Relaxed surfaces of MoV6Se14 (R3)

Miller indices refer to the conventional cell with roughly a = 8.8 Å, c = 19.3 Å. A slab's termination, or an adsorbate's site, needn't be the most stable one. Unless it was free, the lattice is the bulk crystal's, which may come from another functional.

A (0001) slab (2 Mo, 28 Se and 12 V atoms), relaxed in r2SCAN+D4 with the first 14 atoms held:
42
Lattice="8.8249 0 0 -4.4125 7.6426 0 0 0 24.2377" pbc="T T F"
Se 0 0 10.476
Se 3.139 1.083 10.497
Se 6.317 2.176 10.497
Se 0.614 3.276 10.475
Se 3.781 4.383 10.497
Se -1.882 5.473 10.475
Se 1.268 6.536 10.475
Se -1.274 3.631 13.741
Se 1.905 4.724 13.741
Se -0.631 6.93 13.741
Se 6.943 0.377 13.768
Se 1.268 1.441 13.768
Se 4.412 2.548 13.764
Se 5.027 5.824 13.768
Se 0 0 7.31
Se 3.139 1.083 7.289
Se 6.317 2.177 7.289
Se 0.613 3.277 7.314
Se 3.781 4.382 7.289
Se -1.881 5.473 7.314
Se 1.268 6.535 7.314
V 6.932 0.363 8.893
V 1.261 1.458 8.893
Mo 4.412 2.548 8.895
V -1.27 3.639 8.894
V 1.896 4.723 8.894
V 5.044 5.822 8.893
V -0.626 6.923 8.894
V 5.044 0.726 15.345
V -0.626 1.828 15.345
V 2.519 2.911 15.345
V 5.674 4.005 15.345
Mo 0 5.095 15.342
V 3.142 6.186 15.345
V -2.516 7.271 15.345
Se 6.944 0.378 16.927
Se 1.268 1.44 16.927
Se 4.412 2.548 16.93
Se 5.026 5.824 16.927
Se -1.273 3.631 16.95
Se 1.904 4.725 16.95
Se -0.631 6.929 16.95
